Relaxed structures: Ti5Ni7

In Ti5Ni7, one Ni atom in 21 (12-fold site) was replaced by Al, Cu or Pd. All runs used one cell of 36 atoms, in which the atoms and the lattice relaxed.

Ti5Ni7 (P-3m1), relaxed in PBEsol:
{"group": "P-3m1", "cell": {"a": 4.758, "c": 7.689}, "sites": [["Ni", "1b", 0, 0, 0.5], ["Ni", "6i", 0.1704, 0.3408, 0.2538], ["Ti", "1a", 0, 0, 0], ["Ti", "2d", "1/3", "2/3", 0.5731], ["Ti", "2d", "1/3", "2/3", 0.9418]]}

Al substituting for Ni (12-fold site) in Ti5Ni7 (P-3m1), 1 in 21, relaxed in r2SCAN:
36
Lattice="-0.0299 0.0173 7.7547 0.0072 8.3184 0.0183 -7.2004 -4.1655 0.0183" pbc="T T T"
Ti -2.425 4.174 0.114
Ti -7.182 -1.402 0.488
Ti -2.394 -1.328 0.497
Ti -4.845 2.733 0.515
Ni -1.234 0.708 1.946
Ni -5.993 -3.448 1.965
Ni -4.815 -1.408 1.965
Ni -6.028 0.71 1.965
Ni -3.586 0.705 1.958
Ni -2.411 2.742 2.031
Ni -3.652 4.883 2.004
Ni -1.178 4.878 2.031
Ni -0.001 6.914 1.958
Ti -0.073 2.817 3.254
Ti -4.674 2.884 3.386
Ti -2.432 6.767 3.386
Ni -4.792 0.018 3.873
Ni -2.46 4.194 3.926
Ni -0.009 8.302 3.873
Ti -2.419 1.205 4.394
Ti -7.051 1.489 4.412
Ti -4.937 -2.698 4.473
Al -1.167 3.448 5.728
Ni -7.22 -2.758 5.768
Ni -6.026 -0.691 5.768
Ni -3.582 -0.698 5.8
Ni -4.811 1.423 5.803
Ni -5.984 3.447 5.819
Ni -1.235 7.616 5.803
Ni -3.636 3.447 5.886
Ni -2.401 5.587 5.886
Ti -2.453 1.437 7.311
Ti -4.796 5.543 7.324
Ti -0.069 5.567 7.311
Ti -7.224 -4.135 7.749
Ti -4.837 0.001 7.749

Al substituting for Ni (12-fold site) in Ti5Ni7 (P-3m1), 1 in 21, relaxed in PBEsol:
36
Lattice="-0.0312 0.018 7.7233 0.0086 8.2718 0.0191 -7.1593 -4.1434 0.0191" pbc="T T T"
Ti -2.424 4.158 0.091
Ti -7.156 -1.386 0.487
Ti -2.38 -1.333 0.478
Ti -4.806 2.723 0.497
Ni -1.227 0.705 1.95
Ni -5.955 -3.432 1.971
Ni -4.784 -1.403 1.971
Ni -5.994 0.705 1.969
Ni -3.564 0.705 1.961
Ni -2.393 2.73 2.013
Ni -1.171 4.846 2.013
Ni -3.626 4.852 1.993
Ni -0.003 6.872 1.961
Ti -0.047 2.786 3.235
Ti -4.67 2.852 3.352
Ti -2.416 6.756 3.352
Ni -4.764 0.017 3.867
Ni -2.443 4.169 3.9
Ni -0.007 8.256 3.867
Ti -2.414 1.212 4.377
Ti -7.027 1.48 4.396
Ti -4.878 -2.701 4.473
Al -1.158 3.427 5.7
Ni -7.174 -2.744 5.752
Ni -5.989 -0.692 5.752
Ni -3.561 -0.691 5.784
Ni -4.787 1.414 5.782
Ni -5.952 3.425 5.803
Ni -3.62 3.428 5.84
Ni -2.39 5.559 5.84
Ni -1.228 7.577 5.782
Ti -2.438 1.419 7.292
Ti -4.79 5.525 7.316
Ti -0.058 5.54 7.292
Ti -7.186 -4.112 7.729
Ti -4.811 0.002 7.729

Cu substituting for Ni (12-fold site) in Ti5Ni7 (P-3m1), 1 in 21, relaxed in r2SCAN:
36
Lattice="-0.0166 0.0096 7.7284 0.0081 8.3053 0.0102 -7.1886 -4.1597 0.0102" pbc="T T T"
Ti -2.403 4.157 0.033
Ti -7.17 -1.401 0.462
Ti -2.389 -1.354 0.479
Ti -4.812 2.741 0.489
Ni -5.974 -3.446 1.966
Ni -4.8 -1.413 1.966
Ni -6.019 0.706 1.966
Ni -3.575 0.708 1.962
Ni -1.23 0.709 1.956
Ni -2.403 2.74 1.987
Ni -3.629 4.865 1.967
Ni -1.176 4.866 1.987
Ni -0.002 6.897 1.962
Ti -4.688 2.842 3.342
Ti -0.08 2.816 3.268
Ti -2.406 6.794 3.342
Ni -4.79 0.005 3.867
Ni -2.439 4.178 3.89
Ni -0.001 8.3 3.867
Ti -4.902 -2.71 4.432
Ti -2.397 1.244 4.393
Ti -7.066 1.45 4.404
Cu -1.167 3.444 5.738
Ni -7.189 -2.749 5.771
Ni -6.011 -0.709 5.771
Ni -3.572 -0.703 5.782
Ni -4.795 1.415 5.782
Ni -5.966 3.44 5.793
Ni -3.627 3.445 5.809
Ni -2.398 5.574 5.809
Ni -1.224 7.6 5.782
Ti -2.43 1.409 7.276
Ti -4.774 5.526 7.292
Ti -0.036 5.555 7.276
Ti -7.203 -4.14 7.736
Ti -4.814 -0.002 7.736

Cu substituting for Ni (12-fold site) in Ti5Ni7 (P-3m1), 1 in 21, relaxed in PBEsol:
36
Lattice="-0.0142 0.0082 7.699 0.0074 8.2554 0.0087 -7.1457 -4.1341 0.0087" pbc="T T T"
Ti -7.143 -4.128 0.011
Ti -4.766 -0.01 0.011
Ti -2.394 4.135 0.022
Ti -7.138 -1.385 0.454
Ti -2.376 -1.36 0.458
Ti -4.772 2.734 0.467
Ni -5.937 -3.425 1.966
Ni -4.771 -1.406 1.966
Ni -5.983 0.702 1.965
Ni -3.551 0.706 1.962
Ni -1.222 0.705 1.956
Ni -2.385 2.725 1.972
Ni -3.605 4.835 1.959
Ni -1.168 4.833 1.972
Ni -0.002 6.853 1.962
Ti -4.702 2.799 3.304
Ti -0.042 2.777 3.252
Ti -2.391 6.802 3.304
Ni -4.762 0.006 3.857
Ni -2.417 4.148 3.863
Ni -0.002 8.251 3.857
Ti -4.826 -2.72 4.427
Ti -2.392 1.279 4.39
Ti -7.065 1.427 4.399
Ni -7.143 -2.733 5.75
Ni -5.973 -0.707 5.75
Cu -1.159 3.422 5.714
Ni -3.549 -0.7 5.758
Ni -4.767 1.406 5.759
Ni -5.93 3.419 5.767
Ni -3.605 3.422 5.769
Ni -2.381 5.541 5.769
Ni -1.217 7.556 5.759
Ti -2.407 1.387 7.262
Ti -4.761 5.502 7.275
Ti -0.02 5.521 7.262

Pd substituting for Ni (12-fold site) in Ti5Ni7 (P-3m1), 1 in 21, relaxed in r2SCAN:
36
Lattice="-0.0021 0.0012 7.7387 -0.0178 8.3203 0.0013 -7.2145 -4.1447 0.0013" pbc="T T T"
Ti -4.815 0.026 0.012
Ti -2.427 4.171 0.032
Ti -0.031 8.312 0.012
Ti -7.189 -1.389 0.471
Ti -2.417 -1.362 0.463
Ti -4.845 2.785 0.464
Ni -3.673 4.89 1.904
Ni -5.996 -3.437 1.954
Ni -4.819 -1.399 1.954
Ni -6.052 0.726 1.974
Ni -3.589 0.722 1.963
Ni -1.238 0.712 1.972
Ni -2.416 2.753 1.992
Ni -1.193 4.871 1.992
Ni -0.021 6.902 1.963
Ti -4.727 2.81 3.319
Ti -0.048 2.798 3.268
Ti -2.398 6.844 3.319
Ni -4.806 0.003 3.865
Ni -7.221 4.171 3.866
Ni -2.567 4.252 3.854
Ti -4.863 -2.732 4.391
Ti -2.416 1.248 4.412
Ti -7.105 1.479 4.413
Pd -1.174 3.448 5.718
Ni -7.133 -2.779 5.79
Ni -5.958 -0.743 5.79
Ni -3.56 -0.66 5.789
Ni -4.811 1.428 5.774
Ni -6.024 3.423 5.791
Ni -3.706 3.498 5.809
Ni -2.483 5.616 5.809
Ni -1.244 7.608 5.774
Ti -4.824 5.555 7.25
Ti -2.421 1.4 7.307
Ti -0.024 5.552 7.307

Pd substituting for Ni (12-fold site) in Ti5Ni7 (P-3m1), 1 in 21, relaxed in PBEsol:
36
Lattice="-0.0011 0.0006 7.7045 -0.0189 8.2733 0.0007 -7.1743 -4.1203 0.0007" pbc="T T T"
Ti -4.786 0.025 0.014
Ti -2.414 4.148 0.025
Ti -0.029 8.264 0.014
Ti -2.402 -1.362 0.45
Ti -7.162 -1.373 0.46
Ti -4.81 2.772 0.45
Ni -5.961 -3.417 1.949
Ni -4.792 -1.392 1.949
Ni -3.653 4.863 1.891
Ni -6.02 0.722 1.969
Ni -3.568 0.719 1.96
Ni -1.231 0.71 1.968
Ni -2.403 2.739 1.983
Ni -1.188 4.843 1.983
Ni -0.021 6.862 1.96
Ti -0.02 2.765 3.25
Ti -4.73 2.781 3.294
Ti -2.388 6.837 3.294
Ni -2.556 4.23 3.83
Ni -4.78 0.003 3.851
Ni -7.182 4.149 3.851
Ti -4.812 -2.73 4.378
Ti -2.406 1.273 4.4
Ti -7.095 1.458 4.401
Ni -4.787 1.418 5.749
Pd -1.166 3.427 5.685
Ni -1.237 7.567 5.749
Ni -7.092 -2.763 5.765
Ni -5.924 -0.739 5.765
Ni -3.537 -0.655 5.761
Ni -5.99 3.402 5.761
Ni -3.683 3.473 5.776
Ni -2.464 5.584 5.776
Ti -4.787 -2.744 7.221
Ti -2.404 1.385 7.284
Ti -0.016 5.52 7.284
